Relaxed point defects in Hf3Ge2 (P4/mbm)

Each is one defect in a periodic cell, named by the atoms that it adds and removes. Nearby atoms may have rearranged, and its site needn't be the most stable one. Unless it was free, the lattice is the bulk crystal's, which may come from another functional.

Si in place of one Ge atom (Ge23Hf36Si), relaxed in r2SCAN:
60
Lattice="7.1151 7.1151 0 -7.1151 7.1151 0 0 0 11.1098" pbc="T T T"
Ge 0.931 2.625 0
Hf 3.55 3.578 0
Ge -0.932 4.488 0
Ge -4.488 6.184 0
Si 2.644 6.202 0
Hf 0.021 7.108 0
Hf 7.112 7.116 0
Ge 4.467 8.024 0
Ge -2.622 8.05 0
Ge 0.929 9.744 0
Hf 3.558 10.67 0
Ge -0.929 11.602 0
Hf -1.211 2.346 1.845
Hf 1.226 4.784 1.83
Hf 4.751 5.9 1.843
Hf 2.343 8.309 1.843
Hf -2.349 5.907 1.851
Hf -4.766 8.323 1.851
Hf -1.209 9.463 1.853
Hf 1.21 11.882 1.852
Hf -0.001 0.001 3.699
Ge 0.93 2.63 3.698
Hf -3.557 3.556 3.699
Hf 3.558 3.558 3.706
Ge -0.927 4.488 3.698
Ge -4.489 6.184 3.704
Ge 2.626 6.183 3.706
Hf 0 7.115 3.706
Ge -2.626 8.046 3.705
Ge 4.488 8.046 3.7
Ge 0.933 9.74 3.701
Ge -0.933 11.606 3.701
Hf -1.21 2.347 5.555
Hf 1.207 4.765 5.555
Hf -2.346 5.903 5.555
Hf 4.766 5.906 5.555
Hf -4.77 8.327 5.555
Hf 2.349 8.324 5.555
Hf -1.207 9.466 5.555
Hf 1.208 11.88 5.555
Hf -0.001 0.001 7.411
Ge 0.93 2.63 7.412
Hf -3.557 3.556 7.411
Hf 3.558 3.558 7.404
Ge -0.927 4.488 7.412
Ge -4.489 6.184 7.406
Ge 2.626 6.183 7.404
Hf 0 7.115 7.404
Ge -2.626 8.046 7.405
Ge 4.488 8.046 7.409
Ge 0.933 9.74 7.409
Ge -0.933 11.606 7.409
Hf -1.211 2.346 9.265
Hf 1.226 4.784 9.28
Hf -2.349 5.907 9.259
Hf 4.751 5.9 9.266
Hf -4.766 8.323 9.259
Hf 2.343 8.309 9.266
Hf -1.209 9.463 9.257
Hf 1.21 11.882 9.258
